Relaxed surfaces of GeAs2Se4 (R-3m)

Miller indices refer to the conventional cell with roughly a = 3.9 Å, c = 40.2 Å. A slab's termination, or an adsorbate's site, needn't be the most stable one. Unless it was free, the lattice is the bulk crystal's, which may come from another functional.

A (0001) slab (2 As, 1 Ge and 4 Se atoms), relaxed in RPBE:
7
Lattice="3.7642 0 0 -1.8821 3.2599 0 0 0 23.6316" pbc="T T F"
Se 0 0 6.787
As 0 2.173 8.254
Se 1.882 1.087 10.093
Ge 0 0 11.816
Se 0 2.173 13.539
As 1.882 1.087 15.378
Se 0 0 16.844

A (0001) slab with H added as an adsorbate (6 As, 3 Ge, 1 H and 12 Se atoms, net moment 1 μB), relaxed in RPBE with the first 12 atoms held:
22
Lattice="0 6.5198 0 -5.6463 3.2599 0 0 0 23.6316" pbc="T T F"
Se 0 0 5.537
Se -1.882 3.26 5.537
Se -3.764 6.52 5.537
As -3.764 2.173 7.004
As 0 2.173 7.004
As -1.882 5.433 7.004
Se -1.882 1.087 8.843
Se -3.764 4.347 8.843
Se 0 4.347 8.843
Ge 0 0 10.566
Ge -1.882 3.26 10.566
Ge -3.764 6.52 10.566
Se -1.889 5.437 12.211
Se -3.78 2.192 12.392
Se -0.026 2.175 12.397
As -5.595 7.581 13.97
As -1.773 1.063 14.291
As -3.685 4.273 14.304
Se -5.539 3.236 15.648
Se -1.806 3.18 15.649
Se -3.487 6.353 16.067
H -2.407 5.725 16.909

A (0001) slab with H added as an adsorbate (6 As, 3 Ge, 1 H and 12 Se atoms, net moment 0.1 μB), relaxed in RPBE with the first 12 atoms held:
22
Lattice="0 6.5198 0 -5.6463 3.2599 0 0 0 23.6316" pbc="T T F"
Se 0 0 5.537
Se -1.882 3.26 5.537
Se -3.764 6.52 5.537
As -3.764 2.173 7.004
As 0 2.173 7.004
As -1.882 5.433 7.004
Se -1.882 1.087 8.843
Se -3.764 4.347 8.843
Se 0 4.347 8.843
Ge 0 0 10.566
Ge -1.882 3.26 10.566
Ge -3.764 6.52 10.566
Se -3.769 2.176 12.337
Se -5.642 5.435 12.335
Se -1.882 5.428 12.337
As -1.881 1.087 13.425
As -0.294 4.015 17.25
As -4.178 3.789 18.122
Se -4.026 6.346 18.223
Se -1.902 3.324 18.914
Se -5.164 3.305 20.283
H -4.594 4.516 20.927

A (0001) slab with H added as an adsorbate (6 As, 3 Ge, 1 H and 12 Se atoms, net moment 0.9 μB), relaxed in RPBE with the first 12 atoms held:
22
Lattice="0 6.5198 0 -5.6463 3.2599 0 0 0 23.6316" pbc="T T F"
Se 0 0 5.537
Se -1.882 3.26 5.537
Se -3.764 6.52 5.537
As -3.764 2.173 7.004
As 0 2.173 7.004
As -1.882 5.433 7.004
Se -1.882 1.087 8.843
Se -3.764 4.347 8.843
Se 0 4.347 8.843
Ge 0 0 10.566
Ge -1.882 3.26 10.566
Ge -3.764 6.52 10.566
Se -3.767 2.177 12.304
Se -1.888 5.43 12.308
Se -0.014 2.178 12.371
As -3.674 4.293 13.951
As -1.782 1.09 14.269
As -5.6 7.512 14.271
Se -1.887 3.263 15.603
Se -5.61 3.43 15.766
Se -3.895 6.4 15.77
H -5.014 5.067 16.199

A (0001) slab with H added as an adsorbate (6 As, 3 Ge, 1 H and 12 Se atoms), relaxed in RPBE with the first 12 atoms held:
22
Lattice="0 6.5198 0 -5.6463 3.2599 0 0 0 23.6316" pbc="T T F"
Se 0 0 5.537
Se -1.882 3.26 5.537
Se -3.764 6.52 5.537
As -3.764 2.173 7.004
As 0 2.173 7.004
As -1.882 5.433 7.004
Se -1.882 1.087 8.843
Se -3.764 4.347 8.843
Se 0 4.347 8.843
Ge 0 0 10.566
Ge -1.882 3.26 10.566
Ge -3.764 6.52 10.566
Se -3.764 2.178 12.176
Se -5.642 5.43 12.175
Se -1.886 5.43 12.175
As -1.883 1.087 14.065
As 0 4.347 14.066
As -3.764 4.347 15.346
Se -1.488 3.031 15.712
Se -0.395 6.291 15.712
Se -3.765 6.974 15.711
H -3.765 4.347 16.885

A (0001) slab (6 As, 3 Ge and 12 Se atoms), relaxed in RPBE with the first 12 atoms held:
21
Lattice="0 6.5198 0 -5.6463 3.2599 0 0 0 23.6316" pbc="T T F"
Se 0 0 5.537
Se -1.882 3.26 5.537
Se -3.764 6.52 5.537
As -3.764 2.173 7.004
As 0 2.173 7.004
As -1.882 5.433 7.004
Se -1.882 1.087 8.843
Se -3.764 4.347 8.843
Se 0 4.347 8.843
Ge 0 0 10.566
Ge -1.882 3.26 10.566
Ge -3.764 6.52 10.566
Se -0.007 2.176 12.315
Se -1.876 5.437 12.314
Se -3.764 8.687 12.305
As -1.879 1.09 14.12
As -0.003 4.35 14.121
As -3.763 4.354 14.183
Se -0.002 0.003 15.612
Se -1.88 3.263 15.612
Se -3.764 6.52 15.613

A (0001) slab with O added as an adsorbate (6 As, 3 Ge, 1 O and 12 Se atoms), relaxed in RPBE with the first 12 atoms held:
22
Lattice="0 6.5198 0 -5.6463 3.2599 0 0 0 23.6316" pbc="T T F"
Se 0 0 5.537
Se -1.882 3.26 5.537
Se -3.764 6.52 5.537
As -3.764 2.173 7.004
As 0 2.173 7.004
As -1.882 5.433 7.004
Se -1.882 1.087 8.843
Se -3.764 4.347 8.843
Se 0 4.347 8.843
Ge 0 0 10.566
Ge -1.882 3.26 10.566
Ge -3.764 6.52 10.566
Se -3.768 2.175 12.315
Se 0 2.168 12.322
Se -1.875 5.436 12.3
As -0.001 4.242 14.162
As -3.69 4.388 14.165
As -1.967 7.653 14.152
Se -1.883 3.252 15.643
Se -3.767 6.517 15.643
Se -0.001 0 15.653
O -5.618 3.296 17.323

A (0001) slab with O added as an adsorbate (6 As, 3 Ge, 1 O and 12 Se atoms), relaxed in RPBE with the first 12 atoms held:
22
Lattice="0 6.5198 0 -5.6463 3.2599 0 0 0 23.6316" pbc="T T F"
Se 0 0 5.537
Se -1.882 3.26 5.537
Se -3.764 6.52 5.537
As -3.764 2.173 7.004
As 0 2.173 7.004
As -1.882 5.433 7.004
Se -1.882 1.087 8.843
Se -3.764 4.347 8.843
Se 0 4.347 8.843
Ge 0 0 10.566
Ge -1.882 3.26 10.566
Ge -3.764 6.52 10.566
Se -5.637 5.441 12.251
Se -3.784 8.691 12.276
Se -1.876 5.469 12.407
As -0.008 4.397 13.993
As -3.757 4.386 14.053
As -1.868 7.546 14.652
Se -5.541 9.647 15.647
Se -3.841 6.396 15.657
Se -1.911 3.894 15.925
O -1.861 2.092 16.219

A (0001) slab with CO added as an adsorbate (6 As, 1 C, 3 Ge, 1 O and 12 Se atoms), relaxed in RPBE with the first 12 atoms held:
23
Lattice="0 6.5198 0 -5.6463 3.2599 0 0 0 23.6316" pbc="T T F"
Se 0 0 5.537
Se -1.882 3.26 5.537
Se -3.764 6.52 5.537
As -3.764 2.173 7.004
As 0 2.173 7.004
As -1.882 5.433 7.004
Se -1.882 1.087 8.843
Se -3.764 4.347 8.843
Se 0 4.347 8.843
Ge 0 0 10.566
Ge -1.882 3.26 10.566
Ge -3.764 6.52 10.566
Se -3.764 2.173 12.309
Se 0 2.173 12.312
Se -1.882 5.434 12.312
As -1.882 1.087 14.141
As -3.764 4.348 14.142
As -0.001 4.346 14.142
Se -0.001 0 15.612
Se -1.881 3.261 15.612
Se -3.765 6.519 15.613
C -3.814 2.326 19.906
O -4.538 2.939 20.538

A (0001) slab with N added as an adsorbate (6 As, 3 Ge, 1 N and 12 Se atoms), relaxed in RPBE with the first 12 atoms held:
22
Lattice="0 6.5198 0 -5.6463 3.2599 0 0 0 23.6316" pbc="T T F"
Se 0 0 5.537
Se -1.882 3.26 5.537
Se -3.764 6.52 5.537
As -3.764 2.173 7.004
As 0 2.173 7.004
As -1.882 5.433 7.004
Se -1.882 1.087 8.843
Se -3.764 4.347 8.843
Se 0 4.347 8.843
Ge 0 0 10.566
Ge -1.882 3.26 10.566
Ge -3.764 6.52 10.566
Se -3.766 2.189 12.245
Se -0.003 2.175 12.154
Se -1.885 5.431 12.165
As -1.883 1.186 14.111
As -5.609 7.713 14.096
As -3.704 4.453 14.879
Se -1.685 3.147 15.68
Se -0.163 6.419 15.655
Se -3.752 7.2 15.988
N -3.672 5.447 16.406

A (0001) slab with C added as an adsorbate (6 As, 1 C, 3 Ge and 12 Se atoms), relaxed in RPBE with the first 12 atoms held:
22
Lattice="0 6.5198 0 -5.6463 3.2599 0 0 0 23.6316" pbc="T T F"
Se 0 0 5.537
Se -1.882 3.26 5.537
Se -3.764 6.52 5.537
As -3.764 2.173 7.004
As 0 2.173 7.004
As -1.882 5.433 7.004
Se -1.882 1.087 8.843
Se -3.764 4.347 8.843
Se 0 4.347 8.843
Ge 0 0 10.566
Ge -1.882 3.26 10.566
Ge -3.764 6.52 10.566
Se -3.743 2.165 12.116
Se -5.645 5.454 12.335
Se -1.907 5.43 12.508
As -0.081 4.203 13.764
As -1.848 7.278 14.493
As -3.742 4.079 15.134
Se -1.513 3.295 15.757
Se -3.771 6.47 15.828
Se -0.574 6.443 16.804
C -4.493 3.499 16.852

A (0001) slab with C added as an adsorbate (6 As, 1 C, 3 Ge and 12 Se atoms), relaxed in RPBE with the first 12 atoms held:
22
Lattice="0 6.5198 0 -5.6463 3.2599 0 0 0 23.6316" pbc="T T F"
Se 0 0 5.537
Se -1.882 3.26 5.537
Se -3.764 6.52 5.537
As -3.764 2.173 7.004
As 0 2.173 7.004
As -1.882 5.433 7.004
Se -1.882 1.087 8.843
Se -3.764 4.347 8.843
Se 0 4.347 8.843
Ge 0 0 10.566
Ge -1.882 3.26 10.566
Ge -3.764 6.52 10.566
Se -0.026 2.19 12.082
Se -1.925 5.402 12.347
As -0.96 6.867 14.131
Se -2.808 1.88 14.677
As -3.781 6.966 16.407
Se -1.186 5.845 16.513
As -1.111 3.465 17.185
C -3.944 8.065 17.917
Se -3.219 3.176 18.559
Se -5.233 7.262 19.095

A (0001) slab with C added as an adsorbate (6 As, 1 C, 3 Ge and 12 Se atoms), relaxed in RPBE with the first 12 atoms held:
22
Lattice="0 6.5198 0 -5.6463 3.2599 0 0 0 23.6316" pbc="T T F"
Se 0 0 5.537
Se -1.882 3.26 5.537
Se -3.764 6.52 5.537
As -3.764 2.173 7.004
As 0 2.173 7.004
As -1.882 5.433 7.004
Se -1.882 1.087 8.843
Se -3.764 4.347 8.843
Se 0 4.347 8.843
Ge 0 0 10.566
Ge -1.882 3.26 10.566
Ge -3.764 6.52 10.566
Se -3.758 2.177 12.051
Se -1.858 5.43 12.288
Se -1.207 2.225 14.503
As -2.495 6.596 14.464
As -4.868 5.03 15.787
Se -1.098 5.553 16.172
As -2.532 3.673 16.882
C -5.173 5.382 17.601
Se -0.96 2.814 18.611
Se -3.712 4.938 18.74

A (0001) slab (6 As, 3 Ge and 12 Se atoms), relaxed in RPBE with the first 12 atoms held:
21
Lattice="0 6.5198 0 -5.6463 3.2599 0 0 0 23.6316" pbc="T T F"
Se 0 0 5.537
Se -1.882 3.26 5.537
Se -3.764 6.52 5.537
As -3.764 2.173 7.004
As 0 2.173 7.004
As -1.882 5.433 7.004
Se -1.882 1.087 8.843
Se -3.764 4.347 8.843
Se 0 4.347 8.843
Ge 0 0 10.566
Ge -1.882 3.26 10.566
Ge -3.764 6.52 10.566
Se -3.76 2.176 12.338
Se 0 2.168 12.338
Se -1.886 5.436 12.338
As 0 4.347 13.426
As -1.881 1.088 17.727
As -3.766 4.355 17.727
Se -2.096 3.142 19.016
Se -5.645 3.521 19.029
Se -3.539 6.397 19.032
